Relaxed structures from a DFT study of Si on Al's site at the threading screw (c-type) dislocation in AlN (P63mc)

They can include metastable forms and reference structures, such as a clean host or a free molecule. Learned potentials proposed many of the starting structures, and made any amorphous part.

The defect in the dipole's cell (Al335N336Si, charge +1), relaxed in r2SCAN:
672
Lattice="17.0646 -18.8737 2.4891 20.2065 18.8737 -2.4891 0 0 9.9566" pbc="T T T"
N 26.645 11.687 -1.418
N 17.379 11.666 -1.33
N 15.827 14.323 -1.307
N 20.462 11.689 -1.208
N 23.554 11.697 -1.237
N 18.911 14.397 -1.109
N 22.008 14.404 -1.056
Al 14.227 9.877 -1.022
Al 26.671 9.887 -0.872
Al 15.799 7.214 -0.823
Al 17.354 9.87 -0.767
Al 15.794 12.522 -0.834
N 20.446 17.106 -0.808
Al 25.107 7.205 -0.739
Al 20.455 9.883 -0.653
Al 23.56 9.893 -0.689
Al 25.121 12.582 -0.677
Al 17.344 4.499 -0.553
Al 18.9 7.183 -0.645
Al 22.004 7.191 -0.616
Al 18.905 12.574 -0.628
Al 22.012 12.584 -0.577
Al 20.448 4.495 -0.459
Al 23.557 4.5 -0.506
Al 17.345 15.262 -0.536
Al 20.459 15.275 -0.401
Al 18.898 1.806 -0.225
Al 22.002 1.807 -0.21
N 4.914 4.511 -0.113
N 31.107 1.798 0.009
Al 23.509 -0.882 0.135
Al 1.802 0.888 0.08
Al 4.899 0.887 0.083
Al 35.957 0.884 0.127
N 7.98 4.619 0.093
Al 14.118 -0.923 0.201
Al 7.94 0.93 0.245
Al 32.749 0.935 0.243
N 9.334 2.078 0.17
N 32.814 4.501 0.201
Al 26.543 -0.93 0.332
N 9.599 7.212 0.402
Al 15.769 -3.58 0.496
Al 25.07 -3.593 0.543
Al 6.455 3.599 0.476
N 11.159 9.901 0.547
N 11.068 -4.499 0.599
Al 29.631 -1.439 0.563
N 11.159 4.505 0.587
N 29.762 -4.503 0.689
Al 11.062 1.5 0.672
N 29.684 4.508 0.681
Al 12.667 -3.527 0.825
Al 7.979 6.352 0.806
N 12.709 7.204 0.76
Al 26.601 -6.339 0.904
Al 31.286 3.535 0.882
Al 9.447 3.773 0.879
N 28.183 7.2 0.887
N 14.257 9.897 0.88
Al 28.063 -3.728 0.984
N 31.439 -1.962 1.014
N 12.872 1.96 1.038
N 26.632 9.883 1.028
N 7.979 -4.482 1.053
N 26.594 4.521 1.142
N 14.28 4.551 1.097
N 15.815 7.205 1.078
N 17.364 9.885 1.132
N 15.813 12.575 1.064
Al 11.133 -6.281 1.179
N 9.563 -1.732 1.218
Al 11.116 6.302 1.167
N 25.071 7.203 1.156
N 20.45 9.891 1.247
N 23.538 9.902 1.211
N 25.092 12.6 1.225
Al 9.574 -8.985 1.32
Al 29.733 -6.306 1.27
N 4.902 -4.472 1.342
N 17.344 4.469 1.347
Al 29.777 6.294 1.283
N 18.9 7.176 1.255
N 21.99 7.185 1.285
Al 12.67 8.992 1.32
N 18.91 12.596 1.273
N 21.999 12.603 1.322
N 28.087 1.842 1.354
N 20.439 4.47 1.442
N 23.532 4.481 1.396
N 17.379 15.292 1.364
Al 8.019 -6.295 1.55
Al 9.567 -3.614 1.507
N 6.43 -1.771 1.522
Al 28.222 8.992 1.47
Al 14.221 11.676 1.479
N 20.459 15.303 1.499
Al 31.303 -3.664 1.562
N 34.385 -1.759 1.605
N 15.768 1.745 1.582
N 25.051 1.779 1.595
Al 12.702 3.678 1.559
Al 28.177 3.705 1.641
Al 14.234 6.338 1.576
Al 15.787 8.995 1.622
N 3.349 -1.767 1.661
N 18.878 1.765 1.676
N 21.98 1.769 1.692
Al 26.647 6.329 1.653
Al 25.102 8.996 1.723
Al 17.357 11.66 1.747
Al 26.655 11.658 1.665
Al 15.853 14.312 1.743
Al 17.333 6.289 1.815
Al 18.898 8.976 1.801
Al 22.002 8.988 1.837
Al 23.558 11.687 1.841
Al 6.472 -3.605 1.911
Al 15.77 3.602 1.917
Al 20.443 6.288 1.918
Al 23.548 6.299 1.871
Al 20.456 11.677 1.869
N 17.303 -0.933 1.996
N 20.424 -0.925 1.992
N 23.527 -0.928 2.04
N 1.796 0.926 1.98
N 4.9 0.933 1.988
N 35.948 0.929 2.019
Al 25.093 3.618 1.984
Al 18.916 14.363 1.972
Al 22.012 14.378 2.022
Al 3.362 -3.598 2.069
N 14.095 -0.978 2.121
Al 32.721 -0.976 2.138
Al 29.378 0.846 2.113
N 7.944 0.944 2.109
Al 18.88 3.596 2.081
Al 21.988 3.6 2.101
Al 7.887 -0.884 2.217
N 26.573 -0.929 2.195
Al 10.676 -0.718 2.199
Al 14.135 0.944 2.189
N 32.746 0.948 2.173
N 18.866 -14.373 2.325
N 18.874 -3.612 2.265
N 21.99 -3.611 2.29
Al 4.896 -0.908 2.329
N 29.507 -0.874 2.266
Al 35.952 -0.909 2.347
Al 17.314 0.907 2.341
Al 26.514 0.899 2.308
Al 20.458 17.068 2.263
N 15.74 -14.371 2.419
N 20.433 -6.293 2.444
N 15.754 -3.619 2.392
N 25.105 -3.613 2.448
Al 1.802 -0.906 2.365
Al 20.425 0.908 2.379
Al 23.517 0.912 2.381
N 10.973 1 2.433
N 6.472 3.624 2.381
N 17.314 -11.685 2.511
N 20.427 -11.676 2.482
N 18.875 -8.987 2.52
N 17.32 -6.299 2.494
N 23.551 -6.296 2.546
N 23.525 -11.64 2.604
N 15.765 -9.001 2.631
N 21.984 -8.974 2.555
N 14.195 -11.678 2.688
N 25.106 -8.984 2.74
N 14.209 -6.338 2.691
N 12.639 -3.681 2.73
Al 15.741 -1.769 2.731
Al 18.868 -1.783 2.672
Al 21.975 -1.782 2.696
Al 3.355 1.786 2.666
N 9.552 3.699 2.738
N 8.024 6.33 2.705
Al 20.422 -15.291 2.849
N 26.662 -6.297 2.805
Al 25.066 -1.779 2.83
Al 6.436 1.789 2.769
Al 34.397 1.768 2.761
N 31.29 3.701 2.773
Al 17.317 -15.289 2.868
N 12.641 -8.99 2.885
Al 20.429 -4.477 2.921
N 28.204 -3.612 2.867
Al 14.206 -15.282 3.038
Al 18.877 -12.593 3.029
N 11.072 -11.676 2.995
Al 17.328 -4.479 2.97
Al 23.532 -4.48 3.014
Al 9.491 1.853 3.041
Al 4.909 4.489 2.962
Al 15.773 -12.589 3.13
Al 21.972 -12.582 3.077
Al 17.334 -9.895 3.143
Al 20.428 -9.884 3.108
Al 18.882 -7.182 3.073
Al 21.978 -7.174 3.104
N 11.085 -6.3 3.079
Al 28.218 -1.746 3.146
N 11.158 6.279 3.067
Al 23.517 -9.865 3.225
N 9.534 -8.985 3.218
Al 15.791 -7.204 3.194
N 29.791 -6.255 3.173
Al 14.244 -4.537 3.177
Al 7.976 4.525 3.224
Al 32.89 4.545 3.246
N 29.737 6.31 3.184
N 12.709 8.971 3.22
Al 14.229 -9.888 3.323
Al 25.076 -7.186 3.286
Al 26.61 -4.489 3.306
Al 12.728 -1.958 3.317
Al 31.401 1.972 3.336
Al 12.665 -12.584 3.374
N 9.425 -3.721 3.377
N 28.192 8.997 3.369
N 14.268 11.665 3.376
Al 26.634 -9.874 3.477
Al 12.68 -7.198 3.477
N 7.958 -6.326 3.45
N 12.669 3.522 3.456
N 28.074 3.762 3.497
N 14.249 6.27 3.471
Al 9.564 7.193 3.472
N 15.811 8.971 3.52
Al 11.123 -9.89 3.622
Al 28.187 -7.181 3.589
N 31.351 -3.481 3.552
N 26.603 6.346 3.552
N 25.08 9.003 3.622
Al 11.12 9.882 3.627
N 17.383 11.658 3.641
N 26.636 11.676 3.566
N 15.869 14.328 3.611
Al 11.102 -4.51 3.665
Al 11.073 4.495 3.684
N 17.35 6.264 3.714
N 18.913 8.966 3.699
N 22 8.984 3.738
N 23.55 11.703 3.742
Al 9.569 -7.203 3.836
Al 29.691 -4.485 3.776
N 6.43 -3.573 3.821
N 10.966 -1.371 3.798
N 29.635 1.408 3.771
N 15.787 3.56 3.807
Al 29.762 4.527 3.764
N 20.448 6.269 3.817
N 23.535 6.281 3.772
N 20.462 11.688 3.77
N 25.074 3.584 3.891
Al 12.661 7.184 3.85
N 18.917 14.394 3.873
N 22.012 14.406 3.923
N 3.342 -3.569 3.969
N 18.887 3.57 3.979
N 21.985 3.571 4
Al 28.216 7.213 3.956
Al 14.227 9.867 3.961
N 32.79 -0.991 4.069
N 7.905 -0.865 4.065
N 14.126 0.865 4.104
Al 26.662 9.884 4.111
Al 15.81 12.521 4.143
Al 7.97 -4.59 4.169
Al 9.289 -2.051 4.201
N 4.882 -0.874 4.229
N 35.963 -0.87 4.246
N 17.311 0.875 4.233
N 26.563 0.881 4.159
Al 14.197 4.482 4.151
Al 15.776 7.18 4.156
Al 25.085 7.229 4.243
Al 17.348 9.86 4.211
N 20.465 17.107 4.165
N 1.796 -0.875 4.264
N 20.431 0.879 4.278
N 23.527 0.88 4.281
Al 12.457 1.762 4.259
Al 27.96 2.061 4.264
Al 26.601 4.61 4.263
Al 18.888 7.177 4.332
Al 20.45 9.881 4.325
Al 23.552 9.901 4.291
Al 25.12 12.586 4.302
Al 4.905 -4.499 4.42
Al 17.314 4.487 4.423
Al 21.993 7.193 4.364
Al 18.906 12.569 4.354
Al 22.011 12.587 4.402
Si 31.521 -2.005 4.451
Al 20.433 4.493 4.519
Al 23.536 4.505 4.474
Al 17.356 15.254 4.46
N 15.809 -1.824 4.626
N 18.9 -1.81 4.571
N 22.019 -1.809 4.597
Al 34.434 -1.834 4.641
N 3.384 1.813 4.567
Al 15.708 1.799 4.602
Al 20.466 15.275 4.579
N 20.425 -15.259 4.749
Al 3.352 -1.805 4.745
Al 6.435 -1.805 4.659
N 25.172 -1.807 4.734
N 6.52 1.812 4.67
Al 18.863 1.803 4.746
Al 25.072 1.818 4.725
N 34.484 1.84 4.658
N 17.311 -15.259 4.767
N 20.45 -4.495 4.821
Al 21.979 1.807 4.775
N 14.19 -15.255 4.931
N 18.878 -12.575 4.928
N 17.336 -4.505 4.869
N 23.577 -4.495 4.917
N 9.701 1.858 4.898
N 4.941 4.502 4.865
N 15.761 -12.571 5.029
N 21.987 -12.566 4.978
N 17.331 -9.893 5.042
N 20.439 -9.88 5.008
N 18.889 -7.192 4.973
N 22.001 -7.182 5.005
N 23.547 -9.869 5.124
N 15.791 -7.225 5.092
N 14.269 -4.613 5.073
N 28.447 -1.766 5.113
Al 17.351 -0.884 5.068
Al 20.449 -0.885 5.069
Al 23.568 -0.88 5.117
Al 1.831 0.889 5.059
Al 4.94 0.884 5.072
Al 36.019 0.891 5.096
N 31.6 2.14 5.141
N 8.059 4.517 5.114
N 32.915 4.632 5.149
Al 17.316 -17.088 5.168
N 14.212 -9.874 5.221
N 25.117 -7.193 5.183
N 26.7 -4.5 5.193
N 12.914 -2.073 5.15
Al 14.308 -0.927 5.227
Al 8.131 0.924 5.174
N 12.653 -12.532 5.265
Al 18.893 -3.578 5.344
Al 26.751 -0.895 5.261
Al 18.876 -14.391 5.403
N 26.669 -9.886 5.375
N 12.651 -7.202 5.378
Al 21.998 -3.578 5.367
Al 32.996 1.088 5.362
N 9.611 7.195 5.37
Al 15.774 -14.389 5.493
N 11.092 -9.881 5.522
N 28.235 -7.204 5.486
Al 20.438 -6.274 5.523
Al 15.795 -3.595 5.458
Al 25.105 -3.576 5.542
Al 6.48 3.582 5.47
N 11.157 9.88 5.526
Al 17.335 -11.692 5.588
Al 20.428 -11.684 5.56
Al 18.886 -8.983 5.597
Al 21.979 -8.972 5.636
Al 17.343 -6.284 5.568
Al 23.54 -6.276 5.627
N 11.089 -4.498 5.564
Al 11.184 -1.499 5.65
Al 29.907 1.469 5.601
N 11.18 4.5 5.578
Al 23.515 -11.667 5.691
Al 15.798 -8.999 5.71
N 9.539 -7.195 5.737
N 29.817 -4.536 5.652
N 29.747 4.524 5.661
N 12.706 7.187 5.747
Al 14.237 -11.668 5.761
Al 25.082 -8.984 5.817
Al 14.271 -6.345 5.784
Al 9.58 3.527 5.801
Al 8.018 6.294 5.777
Al 26.641 -6.291 5.874
Al 12.802 -3.77 5.859
Al 28.214 -3.554 5.891
Al 31.447 3.787 5.945
N 28.187 7.214 5.857
N 14.261 9.874 5.859
Al 12.681 -8.989 5.962
N 9.373 -1.957 6.013
N 14.268 4.481 6.034
N 26.643 9.905 6.01
N 15.85 12.524 6.039
Al 11.127 -11.67 6.079
Al 11.132 -6.297 6.144
N 7.966 -4.547 6.073
N 31.381 -1.932 6.145
N 28.099 1.945 6.089
N 15.811 7.181 6.051
N 25.078 7.214 6.143
N 17.372 9.863 6.109
N 12.683 1.733 6.199
N 26.615 4.553 6.163
Al 11.113 6.28 6.157
N 18.905 7.17 6.233
N 20.455 9.888 6.226
N 23.543 9.907 6.19
N 25.104 12.611 6.201
Al 9.576 -8.985 6.295
Al 29.73 -6.317 6.268
N 4.902 -4.466 6.32
N 17.346 4.471 6.325
Al 29.78 6.317 6.253
N 21.996 7.183 6.265
Al 12.672 8.978 6.298
N 18.919 12.589 6.253
N 22.007 12.605 6.302
N 20.448 4.468 6.42
N 23.546 4.473 6.374
Al 28.229 9.005 6.448
Al 14.234 11.657 6.444
N 17.377 15.286 6.363
Al 9.545 -3.676 6.535
N 34.437 -1.773 6.537
N 15.818 1.772 6.506
Al 12.68 3.613 6.488
Al 14.229 6.292 6.53
N 20.469 15.303 6.477
Al 8.013 -6.335 6.553
Al 31.324 -3.778 6.579
N 3.367 -1.763 6.646
N 6.478 -1.742 6.555
N 18.899 1.768 6.648
N 25.134 1.753 6.622
Al 28.201 3.672 6.596
Al 26.659 6.348 6.646
Al 15.788 8.977 6.596
Al 26.679 11.692 6.643
N 22.008 1.767 6.675
Al 25.11 9.009 6.703
Al 17.371 11.637 6.727
Al 15.849 14.264 6.736
Al 29.941 -0.987 6.831
Al 17.337 6.287 6.793
Al 23.556 6.297 6.848
Al 18.906 8.969 6.779
Al 22.009 8.988 6.815
Al 20.465 11.677 6.848
Al 23.569 11.694 6.819
Al 6.478 -3.6 6.891
Al 15.777 3.605 6.894
Al 20.449 6.285 6.896
Al 18.921 14.364 6.948
N 17.348 -0.931 6.973
N 20.453 -0.925 6.969
N 23.572 -0.93 7.01
N 1.827 0.928 6.959
N 4.946 0.935 6.967
N 36.002 0.935 7
Al 25.116 3.61 6.961
Al 22.023 14.38 7
N 17.341 -17.057 7.067
Al 3.368 -3.595 7.052
N 14.302 -0.942 7.092
N 8.153 0.98 7.095
Al 18.889 3.597 7.055
Al 22.001 3.598 7.082
N 18.89 -3.611 7.245
N 26.76 -0.971 7.17
Al 8.113 -0.942 7.164
Al 11.577 0.714 7.182
N 30.156 0.712 7.172
Al 14.364 0.884 7.201
Al 26.772 0.956 7.231
N 32.993 0.974 7.167
Al 20.475 17.068 7.248
N 18.886 -14.371 7.303
N 22.003 -3.612 7.266
Al 1.822 -0.905 7.346
Al 4.934 -0.905 7.313
Al 35.998 -0.903 7.34
Al 33.003 -0.843 7.257
Al 17.354 0.909 7.314
N 15.78 -14.353 7.392
N 20.44 -6.296 7.423
N 15.777 -3.621 7.364
N 25.119 -3.618 7.436
N 11.271 -1.003 7.415
Al 20.449 0.909 7.356
Al 23.567 0.911 7.355
N 6.494 3.621 7.366
N 17.33 -11.677 7.488
N 20.44 -11.68 7.461
N 18.883 -8.987 7.498
N 21.993 -8.984 7.535
N 17.33 -6.3 7.469
N 23.554 -6.3 7.526
N 23.548 -11.675 7.587
N 15.778 -8.987 7.61
Al 3.384 1.787 7.643
N 14.226 -11.636 7.662
N 25.105 -9.003 7.714
N 14.226 -6.323 7.684
N 12.697 -3.696 7.718
Al 18.896 -1.782 7.653
Al 21.999 -1.781 7.67
Al 6.508 1.771 7.704
N 9.609 3.682 7.706
N 8.037 6.338 7.668
Al 17.341 -15.286 7.847
Al 20.441 -15.292 7.827
N 26.656 -6.346 7.765
N 28.211 -3.724 7.77
Al 15.814 -1.786 7.752
Al 25.112 -1.766 7.772
Al 34.493 1.813 7.812
N 31.313 3.625 7.806
N 12.648 -8.976 7.863
Al 17.342 -4.483 7.945
Al 20.439 -4.479 7.899
Al 4.921 4.482 7.944
Al 14.251 -15.24 7.999
Al 18.887 -12.591 8.007
N 11.09 -11.653 7.983
N 11.09 -6.274 8.045
Al 23.537 -4.48 7.996
Al 12.757 -1.852 8.023
Al 15.79 -12.573 8.105
Al 21.983 -12.593 8.059
Al 17.342 -9.889 8.122
Al 20.434 -9.887 8.087
Al 18.889 -7.183 8.051
Al 21.982 -7.181 8.082
Al 31.315 1.743 8.061
N 11.162 6.3 8.058
Al 23.525 -9.889 8.201
N 9.539 -8.964 8.197
Al 15.803 -7.195 8.181
N 29.78 -6.308 8.168
Al 26.611 -4.552 8.245
Al 14.273 -4.521 8.204
Al 8.005 4.538 8.153
N 29.734 6.273 8.154
N 12.71 8.983 8.198
Al 14.242 -9.863 8.304
Al 25.072 -7.209 8.259
Al 28.082 -1.988 8.328
Al 9.522 1.959 8.293
Al 32.896 4.497 8.27
N 28.196 8.983 8.347
N 14.262 11.67 8.345
Al 12.712 -12.513 8.364
N 7.998 -6.266 8.447
N 31.446 -3.774 8.425
N 9.578 -3.52 8.432
N 12.822 3.722 8.358
N 14.289 6.326 8.431
Al 26.632 -9.894 8.453
Al 12.684 -7.185 8.45
N 28.181 3.533 8.511
N 26.64 6.293 8.541
Al 9.566 7.196 8.456
N 15.82 8.991 8.497
Al 11.127 -9.87 8.604
Al 28.18 -7.205 8.576
N 29.865 -1.473 8.619
Al 11.145 4.51 8.644
N 25.094 8.99 8.6
Al 11.12 9.88 8.604
Al 11.174 -4.493 8.662
Al 29.74 -4.515 8.738
Al 29.798 4.488 8.745
N 17.362 6.275 8.696
N 23.547 6.274 8.747
N 18.917 8.971 8.68
N 22.005 8.982 8.715
Al 9.586 -7.181 8.828
N 6.46 -3.557 8.782
N 11.283 1.371 8.777
N 15.818 3.574 8.804
N 20.457 6.27 8.796
Al 12.678 7.2 8.816
N 25.092 3.57 8.855
Al 28.23 7.197 8.946
N 3.36 -3.568 8.95
N 14.343 0.866 9.048
N 18.907 3.571 8.955
N 22 3.572 8.98
Al 8.051 -4.481 9.127
Al 31.537 -2.054 9.146
N 8.121 -0.861 9.078
N 32.952 -0.881 9.083
Al 9.792 -1.76 9.233
N 1.815 -0.877 9.245
N 4.936 -0.872 9.205
N 35.988 -0.878 9.237
N 17.366 0.875 9.214
N 23.555 0.873 9.249
N 26.703 0.864 9.155
Al 12.96 2.053 9.182
Al 26.656 4.525 9.214
Al 14.278 4.59 9.15
N 20.452 0.878 9.254
Al 4.935 -4.487 9.396
N 3.35 1.814 9.541
Al 28.174 1.906 9.465
Al 6.54 -1.797 9.575
N 18.866 -1.81 9.553
N 21.977 -1.812 9.569
N 6.44 1.828 9.6
Al 15.814 1.806 9.643
Al 25.121 1.81 9.649
N 17.325 -15.255 9.748
N 20.439 -15.258 9.726
Al 3.385 -1.802 9.716
N 15.729 -1.809 9.654
N 25.054 -1.822 9.666
Al 34.439 -1.816 9.666
N 34.361 1.815 9.706
N 17.309 -4.499 9.848
N 20.43 -4.497 9.8
N 14.219 -15.24 9.902
N 18.879 -12.572 9.908
N 23.543 -4.507 9.895
N 12.546 -1.856 9.881
N 15.765 -12.562 10.006
N 21.991 -12.573 9.958
N 17.323 -9.883 10.022
N 20.434 -9.881 9.987
N 18.876 -7.188 9.953
N 21.988 -7.188 9.982
Al 20.421 -0.885 10.048
N 23.539 -9.879 10.099
N 15.764 -7.198 10.078
N 26.613 -4.606 10.147
N 14.189 -4.515 10.095
N 27.922 -2.076 10.139
Al 17.311 -0.882 10.057
Al 17.348 -17.084 10.152
N 14.204 -9.877 10.204
N 25.09 -7.225 10.159
N 12.652 -12.566 10.264
N 12.635 -7.195 10.348
Al 18.874 -3.578 10.322
Al 21.976 -3.579 10.345
Al 18.886 -14.388 10.382
N 26.665 -9.887 10.355
Al 15.787 -14.375 10.474
Al 20.43 -11.685 10.538
N 11.089 -9.889 10.502
N 28.22 -7.208 10.478
Al 20.428 -6.275 10.501
Al 17.335 -11.684 10.567
Al 18.881 -8.98 10.576
Al 21.974 -8.976 10.612
Al 17.33 -6.278 10.551
Al 23.526 -6.285 10.602
Al 14.234 -11.676 10.748
Al 23.519 -11.672 10.661
Al 15.785 -8.986 10.691
N 9.541 -7.19 10.724
Al 25.071 -8.999 10.796
Al 14.228 -6.293 10.757
Al 12.675 -8.984 10.942
Al 11.122 -11.684 11.054
N 17.297 -17.062 12.052
